Relaxed surfaces of HgSi2O4 (Imma)

Miller indices refer to the conventional cell with roughly a = 10.1 Å, b = 5.3 Å, c = 8.7 Å. A slab's termination, or an adsorbate's site, needn't be the most stable one. Unless it was free, the lattice is the bulk crystal's, which may come from another functional.

A (101) slab (8 Hg, 32 O and 16 Si atoms), relaxed in r2SCAN with the first 20 atoms held:
56
Lattice="7.1068 0 0 3.1963 9.7914 0 0 0 26.3121" pbc="T T F"
Si 4.023 3.026 10.662
Si 9.175 7.922 10.662
O 2.576 2.448 11.03
O 7.727 7.344 11.03
Si 1.128 1.87 11.398
Si 6.28 6.766 11.398
O 4.844 3.354 12.014
O 2.889 8.249 12.014
O 1.314 0.525 12.262
O 7.443 2.973 12.262
O 6.465 5.42 12.262
O 5.488 7.868 12.262
Si 6.2 3.895 12.704
Si 4.245 8.791 12.704
Hg 4.532 0.391 13.608
Hg 2.577 5.287 13.608
O 6.06 3.839 14.299
O 4.105 8.735 14.299
Hg 2.436 2.392 14.989
Hg 7.588 7.288 14.989
Hg 0.852 2.462 7.346
Hg 2.577 4.383 7.282
Hg 7.499 6.782 7.284
O 6.361 1.161 7.73
O 4.121 5.773 7.718
Hg 5.912 9.582 7.662
Si 6.067 1.009 9.298
Si 4.108 5.9 9.317
O 4.811 1.94 9.766
O 2.877 6.839 9.799
O 8.976 9.276 9.785
O 3.794 4.402 9.879
O 5.482 6.445 10.011
O 7.415 1.556 10.055
Si 5.915 3.736 15.89
Si 3.96 8.631 15.89
O 5.694 2.19 16.279
O 3.738 7.085 16.28
O 4.639 4.604 16.352
O 9.79 9.499 16.352
O 7.244 4.298 16.616
O 5.288 9.193 16.615
Si 5.83 0.861 17.178
Si 3.875 5.756 17.178
O 4.361 0.345 17.549
O 2.406 5.24 17.549
Si 8.102 4.598 17.952
Si 6.147 9.495 17.952
O 6.658 1.202 18.526
O 4.703 6.097 18.526
O 1.267 3.224 18.757
O 6.418 8.12 18.757
O 2.149 0.746 18.889
O 7.301 5.642 18.889
Si 0.907 1.722 19.265
Si 6.058 6.618 19.264

A (101) slab (8 Hg, 32 O and 16 Si atoms), relaxed in r2SCAN with the first 22 atoms held:
56
Lattice="5.2717 0 0 0 13.1998 0 0 0 27.2154" pbc="T T F"
O 3.954 5.743 11.323
O 1.318 12.342 11.323
O 0 1.415 11.572
O 2.636 1.415 11.572
O 0 8.015 11.572
O 2.636 8.015 11.572
Si 1.318 0.603 12.014
Si 3.954 7.203 12.014
Hg 1.318 4.354 12.917
Hg 3.954 10.954 12.917
O 1.318 0.452 13.608
O 3.954 7.052 13.608
Hg 3.954 3.15 14.299
Hg 1.318 9.75 14.299
Si 1.318 0.301 15.202
Si 3.954 6.901 15.202
O 0 6.089 15.644
O 2.636 6.089 15.644
O 0 12.689 15.644
O 2.636 12.689 15.644
O 1.318 1.761 15.893
O 3.954 8.361 15.893
Hg 1.318 12.933 6.498
O 3.954 12.764 6.963
Hg 3.954 8.927 7.386
Si 3.954 12.611 8.543
Si 1.318 5.999 8.769
O 2.643 5.162 9.09
O 5.265 5.162 9.09
O 2.65 11.792 9.109
O 5.258 11.792 9.109
O 3.954 0.859 9.333
O 1.318 7.475 9.378
Si 1.318 11.49 9.944
Si 3.954 4.826 9.993
O 1.318 9.924 10.343
O 3.954 3.286 10.36
Si 3.954 1.701 10.687
Si 1.318 8.391 10.735
Si 1.318 5.802 16.528
Si 3.954 12.313 16.481
O 1.318 4.218 16.856
O 3.954 10.779 16.872
Si 1.318 2.677 17.222
Si 3.954 9.213 17.271
O 3.954 0.029 17.837
O 1.318 6.645 17.882
O 0.007 2.341 18.126
O 2.629 2.341 18.126
O 0.014 8.912 18.106
O 2.622 8.912 18.106
Si 3.954 1.504 18.447
Si 1.318 8.092 18.672
Hg 1.318 11.776 19.829
O 1.318 7.939 20.253
Hg 3.954 7.771 20.717

A (101) slab (8 Hg, 32 O and 16 Si atoms), relaxed in r2SCAN with the first 22 atoms held:
56
Lattice="5.2717 0 0 0 13.1998 0 0 0 27.2154" pbc="T T F"
O 3.954 5.743 11.323
O 1.318 12.342 11.323
O 0 1.415 11.572
O 2.636 1.415 11.572
O 0 8.015 11.572
O 2.636 8.015 11.572
Si 1.318 0.603 12.014
Si 3.954 7.203 12.014
Hg 1.318 4.354 12.917
Hg 3.954 10.954 12.917
O 1.318 0.452 13.608
O 3.954 7.052 13.608
Hg 3.954 3.15 14.299
Hg 1.318 9.75 14.299
Si 1.318 0.301 15.202
Si 3.954 6.901 15.202
O 0 6.089 15.644
O 2.636 6.089 15.644
O 0 12.689 15.644
O 2.636 12.689 15.644
O 1.318 1.761 15.893
O 3.954 8.361 15.893
Hg 1.318 12.963 6.597
Hg 3.954 6.751 6.846
O 3.954 12.802 6.975
Si 3.954 12.614 8.564
Si 1.318 6.026 8.671
O 0.019 5.164 9.123
O 2.617 5.164 9.123
O 2.644 11.789 9.099
O 5.264 11.789 9.099
O 3.954 0.857 9.344
O 1.318 7.489 9.354
Si 3.954 4.836 9.987
Si 1.318 11.479 9.952
O 3.954 3.288 10.349
O 1.318 9.919 10.352
Si 3.954 1.715 10.694
Si 1.318 8.373 10.722
Si 1.318 5.788 16.521
Si 3.954 12.331 16.493
O 1.318 4.215 16.867
O 3.954 10.784 16.864
Si 1.318 2.668 17.228
Si 3.954 9.224 17.263
O 3.954 0.015 17.862
O 1.318 6.647 17.871
O 2.654 2.339 18.093
O 5.253 2.339 18.093
O 0.008 8.914 18.116
O 2.628 8.914 18.116
Si 3.954 1.477 18.544
Si 1.318 8.089 18.651
O 1.318 7.901 20.241
Hg 1.318 0.753 20.369
Hg 3.954 7.741 20.618

A (301) slab (8 Hg, 32 O and 16 Si atoms), relaxed in r2SCAN with the first 25 atoms held:
56
Lattice="5.2717 0 0 2.6358 13.926 0 0 0 26.0672" pbc="T T F"
Si 3.954 1.365 11.311
Hg 6.59 10.732 11.39
O 2.636 5.157 11.514
O 5.272 5.157 11.514
Si 1.318 6.081 11.505
O 3.954 2.914 11.718
O 2.636 0.671 11.921
O 5.272 0.671 11.921
Si 3.954 13.672 11.93
Hg 3.954 9.021 12.045
Si 3.954 4.462 12.124
O 6.59 7.046 12.8
O 3.954 12.79 13.267
O 3.954 4.609 13.733
Si 6.59 7.192 14.409
Hg 1.318 2.634 14.489
O 2.636 10.984 14.612
O 5.272 10.984 14.612
Si 3.954 11.909 14.603
O 6.59 8.741 14.816
Si 3.954 5.574 15.028
O 2.636 6.498 15.019
O 5.272 6.498 15.019
Hg 3.954 0.922 15.143
Si 6.59 10.29 15.223
O 4.047 1.116 7.07
Hg 4.044 3.325 7.11
Hg 1.407 4.429 7.199
O 1.414 6.679 7.552
Si 3.94 0.241 8.362
O 5.205 13.265 8.444
O 2.525 13.074 8.531
Si 6.542 7.657 8.741
O 5.124 8.513 8.741
O 2.438 8.838 8.793
O 4.047 10.933 8.818
Si 3.877 9.39 9.121
Si 3.93 12.55 9.069
O 3.957 1.188 9.72
O 6.596 7.039 10.244
O 3.962 12.657 10.693
O 3.973 12.815 15.938
O 3.953 4.646 16.321
O 6.571 10.504 16.816
Si 1.276 2.279 17.266
Si 3.948 13.065 17.536
O 1.357 0.719 17.808
Si 3.92 3.96 17.803
O 2.585 3.027 17.856
O 5.208 2.958 17.888
Si 6.584 11.426 18.17
O 5.207 12.287 18.238
O 2.581 12.434 18.153
O 3.945 5.052 18.96
Hg 2.938 6.862 19.264
Hg 1.901 9.318 19.35

A (301) slab (8 Hg, 32 O and 16 Si atoms), relaxed in r2SCAN with the first 25 atoms held:
56
Lattice="5.2717 0 0 2.6358 13.926 0 0 0 26.0672" pbc="T T F"
Si 3.954 1.365 11.311
Hg 6.59 10.732 11.39
O 2.636 5.157 11.514
O 5.272 5.157 11.514
Si 1.318 6.081 11.505
O 3.954 2.914 11.718
O 2.636 0.671 11.921
O 5.272 0.671 11.921
Si 3.954 13.672 11.93
Hg 3.954 9.021 12.045
Si 3.954 4.462 12.124
O 6.59 7.046 12.8
O 3.954 12.79 13.267
O 3.954 4.609 13.733
Si 6.59 7.192 14.409
Hg 1.318 2.634 14.489
O 2.636 10.984 14.612
O 5.272 10.984 14.612
Si 3.954 11.909 14.603
O 6.59 8.741 14.816
Si 3.954 5.574 15.028
O 2.636 6.498 15.019
O 5.272 6.498 15.019
Hg 3.954 0.922 15.143
Si 6.59 10.29 15.223
Hg 4.046 3.389 7.022
O 4.062 1.129 7.06
Hg 1.41 4.313 7.081
O 1.413 6.659 7.538
Si 3.933 0.266 8.345
O 5.187 13.294 8.428
O 2.496 13.063 8.531
Si 6.546 7.619 8.725
O 5.133 8.52 8.734
O 2.434 8.84 8.763
O 4.052 10.957 8.773
Si 3.875 9.412 8.905
Si 3.917 12.588 9.058
O 3.957 1.183 9.723
O 6.601 7.053 10.245
O 3.961 12.66 10.683
O 3.972 12.817 15.936
O 3.953 4.648 16.322
O 6.569 10.504 16.816
Si 1.279 2.282 17.264
Si 3.946 13.068 17.535
O 1.352 0.721 17.809
Si 3.923 3.962 17.804
O 2.593 3.021 17.856
O 5.217 2.969 17.891
O 2.58 12.434 18.15
Si 6.582 11.427 18.169
O 5.206 12.29 18.235
O 3.938 5.054 18.961
Hg 2.926 6.862 19.265
Hg 1.892 9.318 19.351

A (112) slab (8 Hg, 32 O and 16 Si atoms), relaxed in r2SCAN with the first 24 atoms held:
56
Lattice="7.1068 0 0 -2.0936 10.0849 0 0 0 26.2365" pbc="T T F"
O 3.699 8.886 10.842
Si 1.128 1.662 11.176
O 0.336 3.063 11.232
Si 6.2 4.052 11.494
O 4.844 3.191 11.669
Hg 2.577 5.696 11.708
O 2.576 1.864 11.831
O 0.307 0.536 11.992
Hg 0.481 8.116 11.953
Si 3.964 9.761 12.167
O 4.815 0.665 12.429
Si 4.023 2.065 12.485
O -0.641 4.926 12.819
O 4.105 8.77 13.417
O 3.838 2.529 14.016
Si -0.827 5.39 14.349
O 5.488 6.79 14.406
Si 4.245 7.779 14.668
O 2.889 6.919 14.842
Hg 0.622 9.424 14.882
O 0.621 5.591 15.004
Hg 0.62 1.759 15.127
O 5.459 4.264 15.166
Si 4.103 3.404 15.341
O 0.696 1.412 7.141
Hg -0.259 3.155 7.542
O 5.674 4.799 7.739
Si 0.908 0.339 8.33
O 0.066 9.385 8.258
O 4.565 9.534 8.492
Hg 2.407 4.417 8.617
O 0.094 6.777 8.641
O 2.306 8.143 8.796
Si 5.864 5.9 8.909
O 4.616 6.945 9.122
Si 0.717 8.187 9.198
Si 3.819 8.356 9.306
O 1.217 1.226 9.655
O 6.037 5.103 10.311
O 2.856 4.377 15.607
Si 2.074 5.779 15.617
O 4.429 8.75 15.96
O 4.275 2.307 16.482
O 1.91 6.28 17.116
Si 4.405 9.247 17.522
Si 0.445 9.339 17.668
O 5.706 0.56 17.8
Si 4.428 1.644 17.969
O -1.165 9.368 18.009
O 3.139 0.666 18.225
Hg 0.782 3.065 18.289
O 3.712 7.994 18.319
Si 2.376 7.084 18.433
O 1.121 8.119 18.629
O 4.486 2.842 19.028
Hg 3.334 4.754 19.156

A (001) slab (6 Hg, 24 O and 12 Si atoms), relaxed in r2SCAN with the first 14 atoms held:
42
Lattice="5.2717 0 0 0 9.9522 0 0 0 26.2839" pbc="T T F"
O 1.318 2.488 11.406
O 1.318 7.464 11.406
O 1.318 4.976 12.268
Hg 3.954 0 12.657
Si 1.318 3.421 12.707
Si 1.318 6.531 12.707
O 0 3.1 13.573
O 2.636 3.1 13.573
O 0 6.853 13.573
O 2.636 6.853 13.573
Si 3.954 3.421 14.44
Si 3.954 6.531 14.44
Hg 1.318 0 14.49
O 3.954 4.976 14.878
O 3.954 2.856 7.283
O 3.954 7.096 7.283
Hg 3.954 4.976 7.526
O 3.954 0 7.789
Si 3.954 1.592 8.323
Si 3.954 8.36 8.323
Hg 1.318 4.976 8.912
O 2.637 1.769 9.263
O 5.27 1.769 9.263
O 2.637 8.183 9.263
O 5.27 8.183 9.263
Si 1.318 1.504 10.134
Si 1.318 8.448 10.134
O 1.318 0 10.706
O 3.954 2.496 15.743
O 3.954 7.456 15.743
O 3.954 0 16.574
Si 3.954 1.547 17.035
Si 3.954 8.405 17.035
O 2.637 1.865 17.905
O 5.27 1.865 17.905
O 2.637 8.087 17.905
O 5.27 8.087 17.905
Si 1.318 1.607 18.814
Si 1.318 8.345 18.814
O 1.318 0 19.259
Hg 1.318 4.976 19.581
Hg 3.954 4.976 20.938
